Relaxed structures from a DFT study of interstitial C at the (211) twin boundary in θ-CuAl2

They can include metastable forms and reference structures, such as a clean host or a free molecule. Learned potentials proposed many of the starting structures, and made any amorphous part.

A slab (Al96CCu48), relaxed in r2SCAN with the first 24 atoms held:
145
Lattice="6.8402 -4.8015 0 1.689 9.603 0 0 0 39.64" pbc="T T F"
Cu 1.571 2.317 17.955
Cu 2.416 7.118 17.955
Al 5.417 0.649 18.338
Al 6.262 5.45 18.338
Al 0.703 0.057 18.611
Al 1.547 4.858 18.611
Al 2.96 -1.743 18.666
Al 3.805 3.059 18.666
Al 6.166 -2.003 18.966
Al 7.01 2.799 18.966
Cu 3.075 0.682 19.226
Cu 3.92 5.484 19.226
Cu 1.445 2.041 20.403
Cu 2.289 6.843 20.403
Al 4.431 -0.789 20.708
Al 5.276 4.013 20.708
Al 5.963 -3.666 20.989
Al 6.808 1.135 20.989
Al 1.511 -0.405 21.178
Al 2.356 4.396 21.178
Al 3.778 1.839 21.382
Al 4.623 6.64 21.382
Cu 6.763 -1.296 21.505
Cu 7.607 3.505 21.505
Cu 6.272 -1.971 6.476
Cu 7.117 2.83 6.476
Al 3.36 1.129 6.884
Al 4.204 5.93 6.881
Al 6.204 0.478 6.981
Al 7.048 5.281 6.976
Al 1.707 3.536 7.05
Al 2.552 8.338 7.052
Al 4.051 -1.524 7.245
Al 4.896 3.279 7.243
Cu 0.912 1.221 7.471
Cu 1.757 6.023 7.47
Cu 2.39 -0.256 8.72
Cu 3.235 4.545 8.719
Al 6.266 -2.081 8.966
Al 7.111 2.721 8.967
Al 4.766 0.57 9.3
Al 5.611 5.372 9.297
Al 2.396 2.205 9.424
Al 3.241 7.005 9.423
Al 0.069 0.076 9.653
Al 0.913 4.878 9.653
Cu 3.916 -1.745 9.847
Cu 4.761 3.057 9.845
Cu 5.396 -3.217 11.069
Cu 6.241 1.585 11.07
Al 2.409 -0.236 11.269
Al 3.253 4.566 11.267
Al 0.891 2.428 11.59
Al 1.737 7.229 11.591
Al 5.388 -0.745 11.686
Al 6.231 4.057 11.684
Al 3.904 1.906 11.992
Al 4.747 6.707 11.992
Cu 0.053 0.097 12.217
Cu 0.898 4.899 12.217
Cu 2.397 3.428 13.382
Cu 3.241 8.229 13.383
Al 5.398 -3.16 13.614
Al 6.243 1.642 13.615
Al 3.896 -0.514 13.93
Al 4.74 4.287 13.931
Al 1.566 1.105 13.998
Al 2.41 5.906 14
Al 6.888 -1.026 14.343
Al 7.733 3.775 14.345
Cu 3.904 1.956 14.551
Cu 4.748 6.757 14.55
Cu 5.387 0.51 15.749
Cu 6.232 5.311 15.749
Al 2.401 3.473 15.912
Al 3.247 8.275 15.913
Al 6.879 -3.411 16.192
Al 7.723 1.39 16.193
Al 4.513 -1.814 16.404
Al 5.358 2.987 16.404
Al 3.059 0.781 16.673
Al 3.903 5.583 16.672
Cu 6.894 -0.931 16.895
Cu 7.739 3.872 16.896
Cu 5.309 0.253 22.742
Cu 6.151 5.055 22.739
Al 1.443 2.012 22.948
Al 2.278 6.81 22.942
Al 5.288 -2.235 23.384
Al 2.983 -0.617 23.351
Al 6.135 2.569 23.383
Al 3.828 4.179 23.354
Al 7.621 -0.132 23.695
Al 8.462 4.668 23.677
Cu 3.791 1.714 23.916
Cu 4.623 6.504 23.924
Cu 2.285 3.169 25.091
Cu 3.115 7.962 25.079
Al 5.288 0.185 25.298
Al 6.116 4.955 25.283
Al 6.789 -2.48 25.606
Al 7.622 2.312 25.623
Al 2.278 0.701 25.708
Al 3.138 5.497 25.764
Al 3.793 -1.945 25.995
Al 4.623 2.836 26.063
Cu 7.627 -0.147 26.239
Cu 8.456 4.642 26.217
Cu 5.271 -3.502 27.38
Cu 6.134 1.318 27.437
Al 3.119 7.933 27.625
Al 2.303 3.147 27.662
Al 3.783 0.483 27.917
Al 6.143 -1.167 28.022
Al 4.628 5.239 28.01
Al 6.964 3.639 28.054
Al 0.792 1.01 28.304
Al 1.663 5.775 28.374
Cu 3.776 -2.01 28.513
Cu 4.62 2.756 28.658
Cu 2.315 -0.471 29.695
Al 5.313 -3.498 29.93
Cu 3.182 4.227 29.893
Al 6.216 1.312 30.012
Al 0.843 3.485 30.244
Al 1.661 8.295 30.223
Al 4.007 6.636 30.335
Al 4.755 -0.895 30.506
Al 3.321 1.678 30.622
Al 5.545 3.994 30.692
Cu 0.769 1.06 30.824
Cu 1.685 5.849 30.9
Cu 6.21 -2.227 32.199
Al 2.29 -0.468 32.198
Cu 7.054 2.575 32.165
Al 3.325 4.625 32.484
Al 7.056 0.06 32.639
Al 7.897 4.882 32.587
Al 5.508 6.668 32.598
C 3.338 1.127 32.717
Al 1.797 2.4 32.818
Al 2.536 7.133 32.888
Cu 4.631 -0.51 32.965
Al 4.964 2.022 33.15
Cu 5.621 4.305 33.191

A slab (Al96CCu48), relaxed in r2SCAN with the first 24 atoms held:
145
Lattice="6.8402 -4.8015 0 1.689 9.603 0 0 0 39.64" pbc="T T F"
Cu 1.571 2.317 17.955
Cu 2.416 7.118 17.955
Al 5.417 0.649 18.338
Al 6.262 5.45 18.338
Al 0.703 0.057 18.611
Al 1.547 4.858 18.611
Al 2.96 -1.743 18.666
Al 3.805 3.059 18.666
Al 6.166 -2.003 18.966
Al 7.01 2.799 18.966
Cu 3.075 0.682 19.226
Cu 3.92 5.484 19.226
Cu 1.445 2.041 20.403
Cu 2.289 6.843 20.403
Al 4.431 -0.789 20.708
Al 5.276 4.013 20.708
Al 5.963 -3.666 20.989
Al 6.808 1.135 20.989
Al 1.511 -0.405 21.178
Al 2.356 4.396 21.178
Al 3.778 1.839 21.382
Al 4.623 6.64 21.382
Cu 6.763 -1.296 21.505
Cu 7.607 3.505 21.505
Cu 6.271 -1.971 6.478
Cu 7.115 2.83 6.477
Al 3.359 1.13 6.885
Al 4.202 5.93 6.882
Al 6.202 0.479 6.98
Al 7.046 5.28 6.982
Al 1.706 3.537 7.052
Al 2.549 8.338 7.054
Al 4.05 -1.524 7.247
Al 4.895 3.28 7.245
Cu 0.911 1.222 7.474
Cu 1.755 6.023 7.471
Cu 2.389 -0.255 8.72
Cu 3.233 4.546 8.72
Al 6.265 -2.079 8.969
Al 7.109 2.722 8.967
Al 4.765 0.571 9.301
Al 5.608 5.373 9.3
Al 2.395 2.206 9.425
Al 3.24 7.006 9.424
Al 0.067 0.077 9.655
Al 0.912 4.879 9.653
Cu 3.915 -1.743 9.849
Cu 4.759 3.058 9.848
Cu 5.394 -3.216 11.071
Cu 6.24 1.586 11.071
Al 2.408 -0.235 11.27
Al 3.252 4.567 11.268
Al 0.89 2.428 11.591
Al 1.735 7.23 11.59
Al 5.386 -0.744 11.687
Al 6.23 4.057 11.686
Al 3.902 1.907 11.992
Al 4.746 6.708 11.993
Cu 0.052 0.098 12.217
Cu 0.897 4.899 12.218
Cu 2.396 3.428 13.382
Cu 3.24 8.23 13.383
Al 5.397 -3.159 13.616
Al 6.242 1.642 13.616
Al 3.894 -0.513 13.931
Al 4.739 4.288 13.932
Al 1.564 1.105 13.999
Al 2.41 5.906 13.999
Al 6.887 -1.025 14.344
Al 7.732 3.777 14.344
Cu 3.902 1.958 14.552
Cu 4.747 6.759 14.552
Cu 5.386 0.511 15.749
Cu 6.232 5.312 15.749
Al 2.4 3.474 15.912
Al 3.245 8.276 15.914
Al 6.878 -3.411 16.193
Al 7.724 1.389 16.192
Al 4.512 -1.813 16.405
Al 5.356 2.988 16.406
Al 3.058 0.782 16.673
Al 3.904 5.585 16.673
Cu 6.893 -0.93 16.895
Cu 7.738 3.871 16.897
Cu 5.308 0.255 22.733
Cu 6.151 5.056 22.745
Al 1.437 2.009 22.948
Al 2.284 6.813 22.948
Al 5.29 -2.23 23.384
Al 2.984 -0.617 23.354
Al 6.134 2.569 23.383
Al 3.826 4.183 23.35
Al 7.615 -0.132 23.687
Al 8.462 4.665 23.689
Cu 3.787 1.709 23.916
Cu 4.628 6.512 23.929
Cu 2.281 3.169 25.084
Cu 3.124 7.974 25.095
Al 5.282 0.165 25.283
Al 6.13 4.972 25.298
Al 6.781 -2.491 25.607
Al 7.623 2.322 25.612
Al 2.293 0.703 25.732
Al 3.129 5.508 25.742
Al 3.798 -1.949 26.032
Al 4.636 2.834 26.027
Cu 7.621 -0.159 26.228
Cu 8.475 4.643 26.249
Cu 5.29 -3.499 27.413
Cu 6.136 1.301 27.414
Al 2.281 3.099 27.63
Al 3.146 7.947 27.665
Al 4.645 5.253 27.949
Al 6.122 -1.171 28.025
Al 3.772 0.456 27.956
Al 6.975 3.629 28.048
Al 1.651 5.775 28.331
Al 0.781 0.975 28.415
Cu 3.794 -2.005 28.57
Cu 4.632 2.767 28.555
Cu 3.151 4.255 29.741
Cu 2.314 -0.533 29.825
Al 5.284 -3.536 29.984
Al 6.149 1.259 29.975
Al 0.782 3.41 30.196
Al 3.134 1.796 30.344
Al 4.038 6.565 30.322
Al 1.645 8.229 30.256
Al 4.657 -0.899 30.682
Al 5.504 3.895 30.654
Cu 0.749 0.98 30.919
Cu 1.642 5.736 30.853
Cu 7.051 2.427 32.149
Cu 6.144 -2.385 32.223
Al 3.354 4.496 32.308
Al 2.325 -0.252 32.541
Al 6.885 -0.021 32.521
Al 4.65 1.674 32.601
Al 5.445 6.441 32.671
Al 2.663 7.031 32.715
Al 1.766 2.567 32.869
Al 7.82 4.623 32.954
Cu 4.596 -0.765 33.143
C 0.807 0.953 33.071
Cu 5.529 4.001 33.148

A slab (Al96CCu48), relaxed in r2SCAN with the first 24 atoms held:
145
Lattice="6.8402 -4.8015 0 1.689 9.603 0 0 0 39.64" pbc="T T F"
Cu 1.571 2.317 17.955
Cu 2.416 7.118 17.955
Al 5.417 0.649 18.338
Al 6.262 5.45 18.338
Al 0.703 0.057 18.611
Al 1.547 4.858 18.611
Al 2.96 -1.743 18.666
Al 3.805 3.059 18.666
Al 6.166 -2.003 18.966
Al 7.01 2.799 18.966
Cu 3.075 0.682 19.226
Cu 3.92 5.484 19.226
Cu 1.445 2.041 20.403
Cu 2.289 6.843 20.403
Al 4.431 -0.789 20.708
Al 5.276 4.013 20.708
Al 5.963 -3.666 20.989
Al 6.808 1.135 20.989
Al 1.511 -0.405 21.178
Al 2.356 4.396 21.178
Al 3.778 1.839 21.382
Al 4.623 6.64 21.382
Cu 6.763 -1.296 21.505
Cu 7.607 3.505 21.505
Cu 6.27 -1.973 6.476
Cu 7.114 2.829 6.476
Al 3.356 1.126 6.882
Al 4.201 5.929 6.882
Al 6.201 0.477 6.98
Al 7.046 5.278 6.979
Al 1.705 3.535 7.052
Al 2.55 8.337 7.051
Al 4.049 -1.524 7.244
Al 4.893 3.276 7.246
Cu 0.91 1.22 7.47
Cu 1.754 6.021 7.469
Cu 2.387 -0.257 8.72
Cu 3.232 4.544 8.72
Al 6.264 -2.08 8.966
Al 7.109 2.72 8.967
Al 4.763 0.569 9.299
Al 5.607 5.371 9.299
Al 2.394 2.203 9.424
Al 3.238 7.005 9.423
Al 0.067 0.076 9.653
Al 0.911 4.878 9.653
Cu 3.914 -1.745 9.846
Cu 4.758 3.056 9.847
Cu 5.395 -3.217 11.069
Cu 6.239 1.585 11.07
Al 2.407 -0.235 11.268
Al 3.251 4.567 11.268
Al 0.889 2.428 11.591
Al 1.734 7.229 11.591
Al 5.386 -0.746 11.684
Al 6.23 4.056 11.686
Al 3.902 1.906 11.992
Al 4.747 6.707 11.992
Cu 0.051 0.097 12.217
Cu 0.896 4.898 12.217
Cu 2.396 3.428 13.382
Cu 3.24 8.23 13.382
Al 5.397 -3.16 13.614
Al 6.243 1.641 13.616
Al 3.895 -0.514 13.929
Al 4.739 4.288 13.93
Al 1.565 1.105 13.998
Al 2.409 5.907 13.998
Al 6.887 -1.027 14.344
Al 7.733 3.777 14.345
Cu 3.903 1.957 14.55
Cu 4.747 6.758 14.55
Cu 5.387 0.51 15.749
Cu 6.23 5.311 15.749
Al 2.401 3.473 15.912
Al 3.247 8.276 15.914
Al 6.878 -3.411 16.192
Al 7.723 1.39 16.192
Al 4.512 -1.814 16.404
Al 5.357 2.986 16.403
Al 3.059 0.782 16.672
Al 3.903 5.582 16.671
Cu 6.893 -0.93 16.895
Cu 7.739 3.872 16.895
Cu 5.308 0.254 22.735
Cu 6.151 5.054 22.743
Al 1.433 2.007 22.946
Al 2.28 6.806 22.944
Al 5.287 -2.234 23.381
Al 2.983 -0.624 23.35
Al 6.133 2.566 23.384
Al 3.828 4.178 23.351
Al 7.616 -0.137 23.687
Al 8.46 4.666 23.688
Cu 3.782 1.702 23.915
Cu 4.629 6.508 23.929
Cu 2.278 3.158 25.08
Cu 3.116 7.967 25.073
Al 5.274 0.164 25.28
Al 6.121 4.963 25.298
Al 6.779 -2.499 25.606
Al 7.624 2.306 25.611
Al 2.291 0.689 25.737
Al 3.116 5.496 25.722
Al 3.785 -1.955 26.039
Al 4.629 2.837 26.027
Cu 7.604 -0.177 26.23
Cu 8.472 4.633 26.24
Cu 5.293 -3.502 27.405
Cu 6.109 1.3 27.399
Al 2.259 3.079 27.619
Al 3.148 7.92 27.642
Al 4.629 5.255 27.926
Al 3.767 0.438 27.992
Al 6.971 3.621 28.022
Al 6.114 -1.173 28.052
Al 1.634 5.774 28.304
Al 0.809 0.933 28.386
Cu 3.79 -2.041 28.595
Cu 4.605 2.742 28.601
Cu 3.128 4.251 29.683
Cu 2.34 -0.547 29.826
Al 6.127 1.181 29.94
Al 5.381 -3.555 29.951
Al 0.786 3.307 30.23
Al 1.654 8.141 30.214
Al 3.983 6.547 30.353
Al 5.583 3.931 30.539
Al 3.232 1.842 30.589
Al 4.703 -0.966 30.709
Cu 1.589 5.665 30.821
Cu 0.847 0.844 31.009
Cu 6.955 2.289 32.068
Cu 6.154 -2.545 32.194
Al 3.165 4.512 32.269
Al 2.395 -0.683 32.401
Al 7.619 4.589 32.531
C 3.531 2.599 32.594
Al 7.045 -0.224 32.684
Al 5.376 6.27 32.705
Al 4.835 1.218 32.809
Al 1.646 2.165 32.943
Al 2.421 6.961 32.862
Cu 5.297 3.759 33.005
Cu 4.63 -1.081 33.204
